Relaxed surfaces of Pr3Ni4As4 (Immm)

Miller indices refer to the conventional cell with roughly a = 4.1 Å, b = 4.1 Å, c = 24.2 Å. A slab's termination, or an adsorbate's site, needn't be the most stable one. Unless it was free, the lattice is the bulk crystal's, which may come from another functional.

A (001) slab (8 As, 8 Ni and 6 Pr atoms), relaxed in r2SCAN:
22
Lattice="4.1 0 0 0 8.2637 0 0 0 27.5513" pbc="T T F"
Pr 0 0 8.117
As 2.05 1.957 9.039
As 2.05 6.285 9.066
Ni 0 2.022 10.166
Ni 0 6.238 10.16
Pr 2.05 4.107 11.259
Pr 2.05 0.012 11.464
As 0 2.096 12.533
As 0 6.161 12.515
Ni 2.05 2.112 13.794
Ni 0 4.156 13.787
Ni 2.05 6.173 13.764
Ni 0 8.218 13.757
As 2.05 4.168 15.037
As 2.05 8.233 15.019
Pr 0 2.054 16.087
Pr 0 6.223 16.293
Ni 2.05 0.044 17.385
Ni 2.05 4.092 17.392
As 0 0.109 18.512
As 0 4.045 18.485
Pr 2.05 2.066 19.434

A (001) slab with C added as an adsorbate (16 As, 1 C, 16 Ni and 12 Pr atoms), relaxed in r2SCAN with the first 26 atoms held:
45
Lattice="8.2 0 0 0 8.2637 0 0 0 27.5513" pbc="T T F"
Pr 0 0 6.867
Pr 4.1 0 6.867
As 2.05 1.957 7.789
As 6.15 1.957 7.789
As 2.05 6.285 7.816
As 6.15 6.285 7.816
Ni 0 2.022 8.916
Ni 4.1 2.022 8.916
Ni 0 6.238 8.91
Ni 4.1 6.238 8.91
Pr 2.05 4.107 10.009
Pr 6.15 4.107 10.009
Pr 2.05 0.012 10.214
Pr 6.15 0.012 10.214
As 0 2.096 11.283
As 4.1 2.096 11.283
As 0 6.161 11.265
As 4.1 6.161 11.265
Ni 2.05 2.112 12.544
Ni 6.15 2.112 12.544
Ni 0 4.156 12.537
Ni 4.1 4.156 12.537
Ni 2.05 6.173 12.514
Ni 6.15 6.173 12.514
Ni 0 8.218 12.507
Ni 4.1 8.218 12.507
As 6.15 0.01 13.763
As 6.15 4.136 13.779
As 2.05 4.169 13.786
As 2.05 8.242 13.766
Pr 0.021 2.056 14.869
Pr 4.079 2.056 14.869
Pr 4.171 6.213 14.96
Pr 8.129 6.213 14.96
Ni 6.15 0.045 16.133
Ni 6.15 4.1 16.146
Ni 2.05 4.486 16.333
Ni 2.05 7.936 16.316
C 2.05 6.212 16.414
As 4.144 0.159 17.301
As 8.156 0.159 17.301
As 4.142 3.983 17.286
As 8.158 3.983 17.286
Pr 2.05 2.067 18.197
Pr 6.15 2.065 18.273

A (001) slab (16 As, 16 Ni and 12 Pr atoms), relaxed in r2SCAN with the first 26 atoms held:
44
Lattice="8.2 0 0 0 8.2637 0 0 0 27.5513" pbc="T T F"
Pr 0 0 6.867
Pr 4.1 0 6.867
As 2.05 1.957 7.789
As 6.15 1.957 7.789
As 2.05 6.285 7.816
As 6.15 6.285 7.816
Ni 0 2.022 8.916
Ni 4.1 2.022 8.916
Ni 0 6.238 8.91
Ni 4.1 6.238 8.91
Pr 2.05 4.107 10.009
Pr 6.15 4.107 10.009
Pr 2.05 0.012 10.214
Pr 6.15 0.012 10.214
As 0 2.096 11.283
As 4.1 2.096 11.283
As 0 6.161 11.265
As 4.1 6.161 11.265
Ni 2.05 2.112 12.544
Ni 6.15 2.112 12.544
Ni 0 4.156 12.537
Ni 4.1 4.156 12.537
Ni 2.05 6.173 12.514
Ni 6.15 6.173 12.514
Ni 0 8.218 12.507
Ni 4.1 8.218 12.507
As 2.05 4.167 13.788
As 6.15 4.166 13.786
As 2.05 8.235 13.764
As 6.15 8.233 13.768
Pr 4.101 2.055 14.838
Pr 8.199 2.055 14.838
Pr 0.003 6.221 15.032
Pr 4.097 6.221 15.032
Ni 2.05 0.033 16.129
Ni 6.15 0.041 16.14
Ni 2.05 4.092 16.145
Ni 6.15 4.094 16.143
As 4.101 4.043 17.231
As 8.199 4.043 17.231
As 0.004 0.11 17.259
As 4.096 0.11 17.259
Pr 2.05 2.067 18.185
Pr 6.15 2.062 18.182
